Computed properties of Ta8Ru3In (P4/mmm)

Ta8Ru3In was built from Zr8Ru3Zn (P4/mmm; itself a constructed crystal) by replacing Zr by Ta, then replacing Zn by In.

How was it computed?
Structure relaxed by r2SCAN in a DFT program. Relaxed separately: the hybrid HSE06, PBEsol and the machine-learned potential MACE-MPA-0.

Computing times, on virtual CPUs of a shared AMD EPYC server
Method | k-points | One run
r2SCAN | 10×10×2 | 75 s on 1 CPU
PBEsol | 10×10×2 | 53 s on 1 CPU
r2SCAN+SOC | 10×10×2 | 90 s on 2 CPUs
HSE06 | 10×10×2 | 42 s on 8 CPUs
MACE-MPA-0 | n/a | under 1 s on 1 CPU
One run is the wall time to compute the 12-atom cell from scratch, at fixed geometry with those k-points, plus any analysis of its bands, orbitals and charges, which differs between methods.

r2SCAN: This metal's shear constants change too much with the k-mesh or smearing to give. HSE06 tends to make a metal's bands too wide and its moments too large, so a GGA is often nearer to measurement. The density of states is a broadened average over interpolated bands, and can be 20% or more from the value at the Fermi level itself.

Where are the atoms?
Tetragonal, P4/mmm (No. 123), with a = 3.209 Å, c = 19.993 Å
In 1b (0, 0, 1/2)
Ta 2g (0, 0, 0.1640), 2g (0, 0, 0.3221), 2h (1/2, 1/2, 0.0791), 2h (1/2, 1/2, 0.4037)
Ru 1a (0, 0, 0), 2h (1/2, 1/2, 0.2419)

What does the calculation predict?
Formation energy (eV/atom): r2SCAN gives −0.159, HSE06 gives −0.234, PBEsol gives −0.114, MACE-MPA-0 gives −0.155
Volume per atom (Å³): r2SCAN gives 17.15, HSE06 gives 17.13, PBEsol gives 16.86, MACE-MPA-0 gives 17.42
Bulk modulus (GPa): r2SCAN gives 202, PBEsol gives 208, MACE-MPA-0 gives 212
Density of states within 0.4 eV of E_F (states/eV per atom): r2SCAN gives 0.82, HSE06 gives 0.64, PBEsol gives 0.85
Highest phonon at Γ (cm⁻¹): HSE06 gives 212, PBEsol gives 206, MACE-MPA-0 gives 180

It has no band gap in r2SCAN, and the states at the Fermi level are mainly Ta d and Ru d. It has none in HSE06 either.

What is known of its stability?
At 0 K, PBEsol finds no imaginary vibration at the zone centre, though MACE-MPA-0 finds it unstable, with imaginary vibration in a supercell of 48 atoms (down to 59i cm⁻¹).